Relaxed point defects in SnO2 (Pbcn)

Each is one defect in a periodic cell, named by the atoms that it adds and removes. Nearby atoms may have rearranged, and its site needn't be the most stable one. Unless it was free, the lattice is the bulk crystal's, which may come from another functional.

Sn in place of one O atom (O63Sn33, charge +5, atomic moments summing to 0.8 μB), loosely relaxed in r2SCAN:
96
Lattice="9.4638 -5.7442 0 9.4638 5.7442 0 0 -5.7442 10.4759" pbc="T T T"
O 13.082 -0.376 0.195
O 17.739 -0.826 0.302
O 3.63 -0.599 0.435
O 8.09 2.151 0.391
O 12.961 2.299 0.383
O 8.149 -3.586 0.486
O 8.492 -0.862 0.527
O 12.748 -3.419 0.638
Sn 14.258 1.028 1.246
Sn 9.315 -5.221 1.271
Sn 9.678 -2.438 1.268
Sn 16.477 -2.054 1.303
Sn 2.393 -1.958 1.307
Sn 6.797 -1.846 1.293
Sn 4.674 0.949 1.335
Sn 9.459 1.038 1.285
Sn 12.567 -1.586 1.571
O 15.057 -0.786 2.099
O 6.03 -3.488 2.24
O 10.689 -0.924 2.184
O 10.808 2.174 2.206
O 1.083 -0.715 2.263
O 5.771 -0.547 2.302
O 5.973 2.192 2.256
O 8.334 -2.271 2.897
O 13.046 0.44 2.915
O 8.299 -5.238 3.022
O 13.003 -5.19 3.03
O 3.511 -2.328 3.014
O 17.653 -2.328 2.988
O 8.464 0.549 3.006
O 13.039 -2.395 3.27
Sn 7.134 -3.842 3.947
Sn 11.89 1.891 3.942
Sn 9.441 -6.805 3.998
Sn 4.686 -0.983 3.994
Sn 7.128 1.872 3.956
Sn 9.505 -0.915 4.065
Sn 14.297 -0.933 4.054
Sn 11.97 -3.937 4.17
O 6.113 -2.214 4.747
O 5.814 -5.076 4.823
O 10.487 -5.112 4.758
O 1.321 -2.291 4.837
O 10.788 -2.309 4.793
O 15.546 -2.258 4.844
O 5.794 0.622 4.813
O 10.611 0.608 4.852
O 17.698 -3.452 5.643
O 3.516 -3.447 5.636
O 8.244 -3.426 5.593
O 8.369 -6.323 5.665
O 13.076 -6.301 5.666
O 8.374 -0.562 5.678
O 13.107 -0.566 5.673
O 12.993 -3.438 5.779
Sn 9.468 -4.737 6.523
Sn 7.119 -1.917 6.524
Sn 11.858 -7.668 6.567
Sn 7.111 -7.632 6.573
Sn 4.715 -4.765 6.589
Sn 14.264 -4.775 6.573
Sn 11.852 -1.881 6.579
Sn 9.491 1.013 6.578
O 10.597 -6.293 7.382
O 5.995 -3.453 7.408
O 10.735 -3.451 7.444
O 15.508 -3.453 7.44
O 5.877 -0.596 7.407
O 10.573 -0.583 7.423
O 5.813 -6.327 7.46
O 1.299 -3.452 7.486
O 8.342 -5.117 8.232
O 8.203 -7.988 8.298
O 12.9 -7.978 8.328
O 3.656 -5.066 8.347
O 13.162 -5.102 8.26
O 17.883 -5.139 8.287
O 8.154 -2.297 8.252
O 12.896 -2.228 8.3
Sn 9.481 -6.61 9.023
Sn 14.27 -6.68 9.085
Sn 7.025 -3.848 9.126
Sn 16.583 -3.84 9.109
Sn 9.484 -1.04 9.08
Sn 4.701 -6.682 9.16
Sn 2.354 -3.798 9.221
Sn 11.85 -3.837 9.151
O 5.973 -8.046 10.03
O 10.689 -7.953 10.036
O 1.058 -5.158 10.1
O 5.846 -5.2 10.135
O 10.506 -5.13 10.068
O 15.386 -5.149 10.066
O 5.878 -2.348 10.08
O 10.715 -2.304 10.092
